Relaxed crystal structures

SrFe2(PO4)2 (P21/c), relaxed in r2SCAN+U:
{"group": "P2_1/c", "cell": {"a": 9.387, "b": 6.874, "c": 10.552, "beta": 109.57}, "sites": [["Sr", "4e", 0.1963, 0.1207, 0.4836], ["Fe", "4e", 0.2145, 0.6061, 0.665], ["Fe", "4e", 0.4187, 0.651, 0.3826], ["P", "4e", 0.0758, 0.6463, 0.3782], ["P", "4e", 0.4648, 0.1709, 0.3295], ["O", "4e", 0.0503, 0.684, 0.9623], ["O", "4e", 0.0722, 0.0826, 0.2274], ["O", "4e", 0.1532, 0.0159, 0.9797], ["O", "4e", 0.1919, 0.6956, 0.3059], ["O", "4e", 0.3634, 0.6536, 0.1412], ["O", "4e", 0.3904, 0.5131, 0.8621], ["O", "4e", 0.3935, 0.2062, 0.1768], ["O", "4e", 0.4347, 0.1584, 0.9142]]}

CaFe2(PO4)2 (P21/c), relaxed in r2SCAN+U:
{"group": "P2_1/c", "cell": {"a": 9.309, "b": 6.702, "c": 10.393, "beta": 110.27}, "sites": [["Ca", "4e", 0.1908, 0.1199, 0.486], ["Fe", "4e", 0.2144, 0.6006, 0.66], ["Fe", "4e", 0.4179, 0.6515, 0.3801], ["P", "4e", 0.0706, 0.6469, 0.3696], ["P", "4e", 0.4604, 0.1676, 0.3305], ["O", "4e", 0.0531, 0.6781, 0.9589], ["O", "4e", 0.0836, 0.094, 0.2382], ["O", "4e", 0.1423, 0.0264, 0.9705], ["O", "4e", 0.1867, 0.6879, 0.2956], ["O", "4e", 0.3657, 0.6498, 0.1397], ["O", "4e", 0.3873, 0.5202, 0.8658], ["O", "4e", 0.3845, 0.2029, 0.1745], ["O", "4e", 0.4303, 0.1582, 0.9156]]}

SrFe2Sb2O8 (P21/c), relaxed in r2SCAN+U:
{"group": "P2_1/c", "cell": {"a": 10.118, "b": 7.182, "c": 11.302, "beta": 110.37}, "sites": [["Sr", "4e", 0.192, 0.1175, 0.4927], ["Fe", "4e", 0.2128, 0.634, 0.6826], ["Fe", "4e", 0.4227, 0.6465, 0.39], ["Sb", "4e", 0.0685, 0.632, 0.3838], ["Sb", "4e", 0.4748, 0.1623, 0.3379], ["O", "4e", 0.0351, 0.6587, 0.9655], ["O", "4e", 0.0902, 0.0457, 0.2486], ["O", "4e", 0.1516, 0.0306, 1.0218], ["O", "4e", 0.2101, 0.6575, 0.3094], ["O", "4e", 0.3285, 0.661, 0.1229], ["O", "4e", 0.3754, 0.5429, 0.8693], ["O", "4e", 0.4113, 0.2219, 0.1655], ["O", "4e", 0.4298, 0.141, 0.9279]]}

RaFe2(PO4)2 (P21/c), relaxed in r2SCAN+U:
{"group": "P2_1/c", "cell": {"a": 9.627, "b": 7.254, "c": 10.859, "beta": 109.88}, "sites": [["Ra", "4e", 0.1941, 0.1198, 0.4695], ["Fe", "4e", 0.2134, 0.6241, 0.6736], ["Fe", "4e", 0.4223, 0.6382, 0.3872], ["P", "4e", 0.0964, 0.6313, 0.3957], ["P", "4e", 0.4719, 0.1869, 0.3197], ["O", "4e", 0.0513, 0.7106, 0.9674], ["O", "4e", 0.0351, 0.0337, 0.2025], ["O", "4e", 0.1927, 0.0003, 1.0028], ["O", "4e", 0.203, 0.7021, 0.3228], ["O", "4e", 0.3609, 0.6546, 0.1468], ["O", "4e", 0.3846, 0.4812, 0.8389], ["O", "4e", 0.4148, 0.2371, 0.1732], ["O", "4e", 0.4495, 0.1526, 0.9083]]}

BaFe2(PO4)2 (P21/c), relaxed in r2SCAN+U:
{"group": "P2_1/c", "cell": {"a": 9.55, "b": 7.104, "c": 10.781, "beta": 109.56}, "sites": [["Ba", "4e", 0.1974, 0.1193, 0.4754], ["Fe", "4e", 0.2134, 0.6159, 0.6719], ["Fe", "4e", 0.4215, 0.6462, 0.3857], ["P", "4e", 0.0877, 0.6399, 0.3908], ["P", "4e", 0.4705, 0.1806, 0.3241], ["O", "4e", 0.0498, 0.698, 0.9675], ["O", "4e", 0.0496, 0.0569, 0.212], ["O", "4e", 0.1748, 0.0054, 0.9947], ["O", "4e", 0.2003, 0.7044, 0.3207], ["O", "4e", 0.3608, 0.6569, 0.1461], ["O", "4e", 0.3908, 0.4955, 0.85], ["O", "4e", 0.4059, 0.2234, 0.1757], ["O", "4e", 0.4448, 0.1546, 0.9107]]}
